Relaxed structures: P63cm GdInO3(10-10) on Fm-3m MgSe(100)

2 cells of GdInO3(10-10) on 10 of MgSe(100), with [1-210] along [01-2]; the film is strained by −0.9% and −3.6% in the plane and +2.6% along its normal. The learned potential PET-MAD placed the film on the substrate, for up to three pairs of terminations. DFT then relaxed up to 6 Å on each side of the interface, with the rest of the substrate held and the rest of the film rigid, and the same atoms of each slab alone.

The interface (48 Gd, 48 In, 70 Mg, 144 O and 70 Se atoms), relaxed in r2SCAN+rVV10:
380
Lattice="3.8544 11.5633 0 -11.5633 3.8544 0 0 0 53.76" pbc="T T F"
Se -1.921 1.92 7.061
Se -9.63 5.774 7.061
Se -5.775 5.774 7.061
Se -1.921 5.774 7.061
Se -9.63 9.629 7.061
Se -5.775 9.629 7.061
Se -1.921 9.629 7.061
Se 1.934 9.629 7.061
Se -5.775 13.483 7.061
Se -1.921 13.483 7.061
Mg -7.704 3.851 7.274
Mg -3.849 3.851 7.274
Mg 0.005 3.851 7.274
Mg -7.704 7.705 7.274
Mg -3.849 7.705 7.274
Mg 0.005 7.705 7.274
Mg -7.704 11.559 7.274
Mg -3.849 11.559 7.274
Mg 0.005 11.559 7.274
Mg -7.704 15.414 7.274
Mg -5.781 1.928 9.798
Mg -1.926 1.928 9.798
Mg -9.635 5.783 9.798
Mg -5.781 5.783 9.798
Mg -1.926 5.783 9.798
Mg 1.928 5.783 9.798
Mg -5.781 9.637 9.798
Mg -1.926 9.637 9.798
Mg 1.928 9.637 9.798
Mg -5.781 13.492 9.798
Se -7.71 3.852 9.905
Se -3.856 3.852 9.905
Se -0.002 3.852 9.905
Se -7.71 7.706 9.905
Se -3.856 7.706 9.905
Se -0.002 7.706 9.905
Se -7.71 11.561 9.905
Se -3.856 11.561 9.905
Se -0.002 11.561 9.905
Se 3.853 11.561 9.905
Mg 0 0 12.592
Se -5.782 1.927 12.592
Se -1.927 1.927 12.592
Mg -7.709 3.854 12.592
Mg -3.854 3.854 12.592
Mg 0 3.854 12.592
Se -9.636 5.782 12.592
Se -5.782 5.782 12.592
Se -1.927 5.782 12.592
Se 1.927 5.782 12.592
Mg -7.709 7.709 12.592
Mg -3.854 7.709 12.592
Mg 0 7.709 12.592
Se -5.782 9.636 12.592
Se -1.927 9.636 12.592
Se 1.927 9.636 12.592
Mg -7.709 11.563 12.592
Mg -3.854 11.563 12.592
Mg 0 11.563 12.592
Se -5.782 13.491 12.592
Se 0 0 15.318
Mg -5.782 1.927 15.318
Mg -1.927 1.927 15.318
Se -7.709 3.854 15.318
Se -3.854 3.854 15.318
Se 0 3.854 15.318
Mg -9.636 5.782 15.318
Mg -5.782 5.782 15.318
Mg -1.927 5.782 15.318
Mg 1.927 5.782 15.318
Se -7.709 7.709 15.318
Se -3.854 7.709 15.318
Se 0 7.709 15.318
Mg -5.782 9.636 15.318
Mg -1.927 9.636 15.318
Mg 1.927 9.636 15.318
Se -7.709 11.563 15.318
Se -3.854 11.563 15.318
Se 0 11.563 15.318
Mg -5.782 13.491 15.318
Mg 0 0 18.043
Se -5.782 1.927 18.043
Se -1.927 1.927 18.043
Mg -7.709 3.854 18.043
Mg -3.854 3.854 18.043
Mg 0 3.854 18.043
Se -9.636 5.782 18.043
Se -5.782 5.782 18.043
Se -1.927 5.782 18.043
Se 1.927 5.782 18.043
Mg -7.709 7.709 18.043
Mg -3.854 7.709 18.043
Mg 0 7.709 18.043
Se -5.782 9.636 18.043
Se -1.927 9.636 18.043
Se 1.927 9.636 18.043
Mg -7.709 11.563 18.043
Mg -3.854 11.563 18.043
Mg 0 11.563 18.043
Se -5.782 13.491 18.043
Mg -5.685 1.948 20.747
Se -7.726 3.823 20.689
Se -7.646 7.697 20.669
Mg 1.961 9.591 20.741
Se 0.038 11.541 20.693
Se -3.885 11.622 20.711
Mg -5.896 13.508 20.7
Se -0.006 0.013 20.81
Se -3.795 3.843 20.817
Mg -5.716 5.716 20.769
Mg -9.703 5.834 20.789
Mg -1.967 5.793 20.78
Se -0.047 7.672 20.817
Mg -1.979 9.584 20.836
Mg -9.619 9.651 20.788
Mg -5.76 9.663 20.773
Se -7.69 11.557 20.795
Mg -1.853 1.952 20.85
Se -0.01 3.91 20.873
Se -3.904 7.691 20.863
Mg -7.864 3.88 23.192
Mg -7.608 7.715 23.194
Mg -0.085 11.449 23.231
Mg -3.811 11.695 23.256
Se -5.696 1.905 23.438
Se 1.742 9.481 23.426
Se -5.878 5.613 23.545
Se -9.515 5.91 23.502
Se -9.468 9.614 23.478
Se -2.059 9.704 23.514
Mg -0.049 7.524 23.578
Se -5.754 9.716 23.628
Se -5.856 13.574 23.603
Se -1.849 1.87 23.67
Se -2.048 5.789 23.725
Mg 0.165 4.111 23.859
Mg -4.191 7.615 23.899
Mg -7.705 11.396 23.937
Mg -3.767 3.852 23.956
Mg 3.454 11.238 24.118
O -0.043 7.367 25.586
O 0.581 4.092 25.84
O -4.173 7.759 25.911
O -3.951 3.824 25.979
O 3.27 10.636 26.007
O -7.857 11.555 25.991
In -9.016 7.133 26.097
In -2.068 7.457 26.055
In -6.56 13.277 26.238
In -4.315 1.697 26.322
O -6.244 2.269 26.343
Gd 1.569 8.594 26.284
Gd -0.567 2.217 26.447
Gd -6.28 4.466 26.389
O -9.965 5.315 26.398
Gd -4.195 10.134 26.381
O -7.093 6.595 26.532
O -2.037 9.461 26.518
O -4.836 12.244 26.502
O -2.483 1.094 26.81
O -5.871 9.578 27.78
In -7.824 10.293 27.803
O -1.268 3.746 27.907
In -3.183 4.512 27.87
O -2.201 6.4 27.881
Gd -5.511 7.373 27.922
O -8.894 8.434 27.875
O -7.713 3.822 28.007
Gd 0.338 5.377 27.985
O 0.704 9.727 27.963
O 1.796 7.214 28.072
In -9.68 4.445 28.211
O -5.157 5.133 28.197
In -1.311 10.3 28.199
Gd 2.42 11.181 28.22
O -1.097 12.36 28.203
Gd -3.44 13.089 28.153
O -6.712 14.09 28.198
O -3.372 10.808 28.377
O -0.065 1.341 28.473
O 0.808 4.108 29.842
In -8.745 7.467 29.838
O -4.206 8.066 29.77
O -7.189 10.937 29.825
O -3.22 3.554 29.872
O -0.374 6.508 29.95
O -6.726 7.019 29.889
In -2.287 7.312 29.855
In -4.233 1.666 29.961
O -6.162 2.455 29.995
Gd -0.982 2.676 29.999
Gd -6.72 4.614 29.978
O -8.997 5.355 30.005
Gd 0.987 8.394 29.96
O -1.258 9.178 29.989
O 2.752 9.775 29.987
Gd -4.834 10.309 29.952
O 1.489 12.332 30.026
In -6.821 13.045 30.001
O -4.813 12.629 30.05
O -0.061 1.38 31.645
O -5.273 5.029 31.649
O 1.866 7.162 31.645
O -3.346 10.811 31.649
In -9.678 4.475 31.805
In -3.255 4.48 31.809
Gd 0.465 5.38 31.808
O -2.915 6.574 31.81
Gd -5.312 7.327 31.808
O -8.736 8.378 31.812
In -7.751 10.257 31.805
In -1.328 10.261 31.809
Gd 2.392 11.161 31.808
O -0.987 12.355 31.81
Gd -3.385 13.108 31.808
O -6.808 14.16 31.812
O -7.73 3.783 31.976
O -1.263 3.914 31.977
O -5.803 9.565 31.976
O 0.665 9.696 31.977
O -2.227 1.021 33.512
O -6.765 6.675 33.513
O -0.299 6.803 33.512
O -4.838 12.456 33.513
In -4.219 1.589 33.679
Gd -0.499 2.489 33.679
O -3.878 3.682 33.678
Gd -6.276 4.436 33.68
O -9.7 5.488 33.676
In -8.714 7.365 33.682
In -2.292 7.37 33.679
Gd 1.428 8.271 33.679
O -1.951 9.464 33.678
Gd -4.348 10.217 33.68
O -7.773 11.269 33.676
In -6.787 13.147 33.682
O -6.237 2.139 33.839
O 0.902 4.27 33.843
O -4.31 7.921 33.839
O 2.829 10.052 33.843
O -0.151 1.149 35.552
O -1.35 3.666 35.553
O -7.65 4.035 35.553
In -9.686 4.482 35.552
In -3.258 4.484 35.552
O -5.195 5.268 35.552
Gd 0.042 5.537 35.551
O -2.224 6.358 35.553
O 1.777 6.931 35.552
Gd -5.737 7.463 35.552
O -8.042 8.161 35.551
O 0.577 9.448 35.553
O -5.723 9.817 35.553
In -7.759 10.263 35.552
In -1.331 10.265 35.552
O -3.268 11.05 35.552
Gd 1.969 11.319 35.551
O -0.297 12.139 35.553
Gd -3.809 13.245 35.552
O -6.115 13.942 35.551
O -6.237 2.139 37.266
O 0.902 4.271 37.262
O -4.31 7.92 37.266
O 2.83 10.053 37.262
In -4.219 1.589 37.426
Gd -0.499 2.489 37.425
O -3.878 3.683 37.426
Gd -6.276 4.436 37.425
O -9.699 5.487 37.428
In -8.715 7.366 37.421
In -2.292 7.37 37.426
Gd 1.429 8.271 37.425
O -1.951 9.464 37.426
Gd -4.348 10.217 37.425
O -7.772 11.269 37.428
In -6.787 13.147 37.421
O -2.226 1.023 37.593
O -6.767 6.674 37.593
O -0.299 6.805 37.593
O -4.839 12.456 37.593
O -7.729 3.784 39.129
O -1.263 3.912 39.129
O -5.802 9.565 39.129
O 0.664 9.694 39.129
In -9.678 4.474 39.299
In -3.255 4.48 39.295
Gd 0.465 5.38 39.296
O -2.914 6.573 39.294
Gd -5.312 7.327 39.296
O -8.737 8.379 39.293
In -7.751 10.256 39.299
In -1.328 10.261 39.295
Gd 2.392 11.161 39.296
O -0.987 12.355 39.294
Gd -3.385 13.108 39.296
O -6.81 14.16 39.293
O -0.061 1.379 39.46
O -5.273 5.03 39.456
O 1.866 7.161 39.46
O -3.346 10.812 39.456
O -2.313 0.775 41.17
In -4.222 1.593 41.169
O -6.159 2.377 41.169
Gd -0.922 2.646 41.168
O -3.188 3.467 41.169
O 0.813 4.04 41.169
Gd -6.7 4.572 41.168
O -9.006 5.27 41.167
O -0.386 6.557 41.17
O -6.687 6.926 41.169
In -8.723 7.372 41.169
In -2.295 7.375 41.169
O -4.232 8.159 41.169
Gd 1.006 8.428 41.168
O -1.261 9.248 41.169
O 2.74 9.821 41.169
Gd -4.773 10.354 41.168
O -7.079 11.051 41.167
O -4.759 12.708 41.169
In -6.795 13.154 41.169
O -0.058 1.391 42.842
O -5.265 5.051 42.843
O 1.869 7.173 42.842
O -3.337 10.833 42.843
In -9.686 4.462 43.007
In -3.246 4.513 43.009
Gd 0.476 5.382 42.977
O -2.899 6.604 43.05
Gd -5.303 7.32 42.981
O -8.741 8.365 43.043
In -7.759 10.244 43.007
In -1.319 10.295 43.009
Gd 2.403 11.164 42.977
O -0.972 12.386 43.05
Gd -3.375 13.102 42.981
O -6.814 14.146 43.043
O -7.738 3.77 43.185
O -1.27 3.904 43.183
O -5.811 9.551 43.185
O 0.657 9.685 43.183
O -2.213 1.039 44.657
O -6.775 6.626 44.66
O -0.286 6.82 44.657
O -4.848 12.408 44.66
O -3.938 3.744 44.849
O -9.776 5.496 44.848
O -2.011 9.525 44.849
O -7.849 11.277 44.848
In -4.209 1.673 44.906
Gd -0.498 2.51 44.91
Gd -6.287 4.42 44.911
In -8.753 7.316 44.904
In -2.282 7.455 44.906
Gd 1.429 8.291 44.91
Gd -4.36 10.202 44.911
In -6.826 13.098 44.904
O -6.261 2.155 45.012
O 0.88 4.308 45.007
O -4.334 7.937 45.012
O 2.807 10.089 45.007
Gd -0.046 5.614 46.492
Gd -5.859 7.447 46.495
Gd 1.881 11.396 46.492
Gd -3.931 13.229 46.495
O -1.423 3.799 46.58
O -7.799 3.944 46.579
In -9.798 4.268 46.615
In -3.217 4.739 46.616
O 0.504 9.581 46.58
O -5.872 9.726 46.579
In -7.871 10.049 46.615
In -1.29 10.521 46.616
O -0.146 1.019 46.786
O -5.111 5.4 46.791
O -2.108 6.529 46.753
O 1.781 6.801 46.786
O -8.059 7.954 46.752
O -3.184 11.182 46.791
O -0.181 12.31 46.753
O -6.131 13.736 46.752

The strained slab of P63cm GdInO3(10-10) alone (48 Gd, 48 In and 144 O atoms), relaxed in r2SCAN+rVV10:
240
Lattice="3.8544 11.5633 0 -11.5633 3.8544 0 0 0 34.56" pbc="T T F"
O -6.12 2.172 6.878
O -6.932 6.507 6.947
O -0.347 6.991 6.949
O 2.903 9.973 6.88
O -3.924 3.888 7.013
O -9.876 5.381 6.987
O -2.024 9.657 6.989
O -7.935 11.136 7.011
In -4.134 1.792 7.107
O 0.958 4.278 7.117
In -8.817 7.191 7.1
In -2.265 7.573 7.1
O -4.26 7.895 7.115
In -6.844 12.938 7.107
O -2.25 1.122 7.154
Gd -0.422 2.441 7.217
Gd -6.163 4.43 7.154
Gd 1.513 8.193 7.156
Gd -4.26 10.194 7.215
O -4.934 12.344 7.153
O -1.35 3.744 8.721
O -7.669 3.804 8.691
O 0.686 9.597 8.696
O -5.786 9.707 8.716
In -9.664 4.414 8.815
Gd 0.024 5.542 8.827
Gd -5.765 7.446 8.824
In -1.276 10.303 8.818
Gd 2.387 11.133 8.818
Gd -3.375 13.118 8.816
In -3.286 4.559 8.865
O -2.297 6.407 8.899
O -8.141 8.143 8.899
In -7.826 10.214 8.861
O -0.934 12.365 8.896
O -6.772 14.123 8.896
O -0.06 1.348 9.095
O -5.275 5.207 9.064
O 1.758 7.04 9.066
O -3.315 10.851 9.093
O 0.807 4.121 10.612
O -4.287 8.113 10.612
O -6.15 2.389 10.72
O -3.225 3.496 10.733
O -9.063 5.228 10.712
O -1.283 9.289 10.716
O 2.75 9.818 10.721
O -7.142 11.027 10.729
In -4.221 1.604 10.759
Gd -0.953 2.638 10.767
Gd -6.734 4.574 10.787
In -8.793 7.353 10.754
In -2.345 7.426 10.755
Gd 0.974 8.422 10.791
Gd -4.806 10.357 10.763
O 1.514 12.309 10.753
O -4.779 12.703 10.754
In -6.802 13.137 10.758
O -0.439 6.597 10.893
O -6.768 6.881 10.893
O -0.065 1.376 12.453
O -5.277 5.025 12.457
O 1.863 7.158 12.453
O -3.349 10.807 12.457
In -9.681 4.471 12.612
In -3.259 4.476 12.617
Gd 0.462 5.376 12.616
O -2.918 6.569 12.618
Gd -5.316 7.322 12.616
O -8.739 8.374 12.619
In -7.754 10.252 12.612
In -1.331 10.257 12.617
Gd 2.389 11.157 12.616
O -0.991 12.351 12.618
Gd -3.388 13.104 12.616
O -6.812 14.156 12.619
O -7.734 3.779 12.784
O -1.266 3.91 12.784
O -5.806 9.561 12.784
O 0.661 9.691 12.784
O -2.23 1.017 14.32
O -6.769 6.67 14.32
O -0.303 6.799 14.32
O -4.842 12.452 14.32
In -4.222 1.585 14.486
Gd -0.502 2.485 14.487
O -3.881 3.678 14.485
Gd -6.279 4.432 14.487
O -9.704 5.483 14.484
In -8.717 7.361 14.49
In -2.295 7.366 14.486
Gd 1.425 8.266 14.487
O -1.954 9.46 14.485
Gd -4.352 10.213 14.487
O -7.777 11.265 14.484
In -6.79 13.142 14.49
O -6.24 2.135 14.647
O -4.313 7.917 14.647
O 0.899 4.266 14.651
O 2.826 10.047 14.651
O -0.154 1.145 16.36
O -1.353 3.662 16.361
O -7.654 4.031 16.36
In -9.689 4.477 16.36
In -3.262 4.48 16.36
O -5.199 5.264 16.36
Gd 0.039 5.533 16.359
O -2.228 6.353 16.36
O 1.773 6.926 16.36
Gd -5.74 7.459 16.359
O -8.045 8.156 16.359
O 0.574 9.443 16.361
O -5.726 9.813 16.36
In -7.762 10.259 16.36
In -1.334 10.261 16.36
O -3.271 11.045 16.36
Gd 1.966 11.315 16.359
O -0.301 12.135 16.36
Gd -3.813 13.24 16.359
O -6.118 13.938 16.359
O -6.24 2.135 18.073
O 0.899 4.267 18.069
O -4.313 7.916 18.073
O 2.826 10.049 18.069
In -4.222 1.585 18.233
Gd -0.502 2.485 18.233
O -3.882 3.678 18.234
Gd -6.279 4.431 18.232
O -9.703 5.483 18.236
In -8.718 7.362 18.229
In -2.295 7.366 18.233
Gd 1.425 8.267 18.233
O -1.954 9.46 18.234
Gd -4.352 10.213 18.232
O -7.775 11.265 18.236
In -6.791 13.143 18.229
O -2.229 1.019 18.401
O -6.77 6.67 18.4
O -0.302 6.801 18.401
O -4.843 12.452 18.4
O -7.732 3.779 19.937
O -1.266 3.908 19.936
O -5.805 9.561 19.937
O 0.661 9.69 19.936
In -9.681 4.47 20.106
In -3.259 4.475 20.103
Gd 0.461 5.375 20.104
O -2.917 6.569 20.102
Gd -5.315 7.322 20.104
O -8.74 8.374 20.101
In -7.754 10.252 20.106
In -1.331 10.257 20.103
Gd 2.388 11.157 20.104
O -0.99 12.35 20.102
Gd -3.388 13.104 20.104
O -6.813 14.156 20.101
O -0.065 1.375 20.268
O -5.277 5.026 20.264
O 1.863 7.157 20.268
O -3.349 10.808 20.264
O -2.317 0.771 21.978
In -4.225 1.589 21.976
O -6.162 2.373 21.976
Gd -0.925 2.642 21.975
O -3.191 3.462 21.977
O 0.81 4.035 21.976
Gd -6.704 4.568 21.976
O -9.009 5.266 21.975
O -0.389 6.553 21.978
O -6.69 6.922 21.977
In -8.726 7.368 21.976
In -2.298 7.37 21.976
O -4.235 8.155 21.976
Gd 1.002 8.424 21.975
O -1.264 9.244 21.977
O 2.737 9.817 21.976
Gd -4.776 10.35 21.976
O -7.082 11.047 21.975
O -4.763 12.704 21.977
In -6.799 13.15 21.976
O -0.062 1.387 23.65
O -5.268 5.047 23.65
O 1.866 7.169 23.65
O -3.341 10.829 23.65
In -9.69 4.458 23.815
In -3.249 4.509 23.816
Gd 0.472 5.378 23.784
Gd -5.306 7.316 23.788
In -7.763 10.24 23.815
In -1.322 10.291 23.816
Gd 2.4 11.16 23.784
Gd -3.378 13.098 23.788
O -2.903 6.6 23.857
O -8.744 8.36 23.851
O -0.975 12.382 23.857
O -6.817 14.142 23.851
O -7.742 3.765 23.992
O -1.274 3.9 23.991
O -5.814 9.547 23.992
O 0.654 9.681 23.991
O -2.217 1.034 25.464
O -6.778 6.622 25.468
O -0.289 6.816 25.464
O -4.851 12.404 25.468
In -4.212 1.669 25.713
Gd -0.501 2.505 25.718
O -3.941 3.74 25.657
Gd -6.29 4.416 25.719
O -9.78 5.492 25.655
In -8.756 7.312 25.712
In -2.285 7.45 25.713
Gd 1.426 8.287 25.718
O -2.014 9.521 25.657
Gd -4.363 10.198 25.719
O -7.853 11.273 25.655
In -6.829 13.094 25.712
O -6.264 2.151 25.82
O 0.876 4.304 25.815
O -4.337 7.933 25.82
O 2.804 10.085 25.815
Gd -0.049 5.61 27.3
Gd -5.862 7.443 27.303
Gd 1.878 11.392 27.3
Gd -3.935 13.225 27.303
O -1.427 3.795 27.388
O -7.803 3.94 27.387
In -9.802 4.263 27.422
In -3.22 4.735 27.423
O 0.501 9.577 27.388
O -5.875 9.721 27.387
In -7.874 10.045 27.422
In -1.293 10.517 27.423
O -0.149 1.015 27.593
O -5.114 5.396 27.599
O -2.112 6.524 27.561
O 1.778 6.797 27.593
O -8.062 7.95 27.56
O -3.187 11.178 27.599
O -0.184 12.306 27.561
O -6.135 13.731 27.56
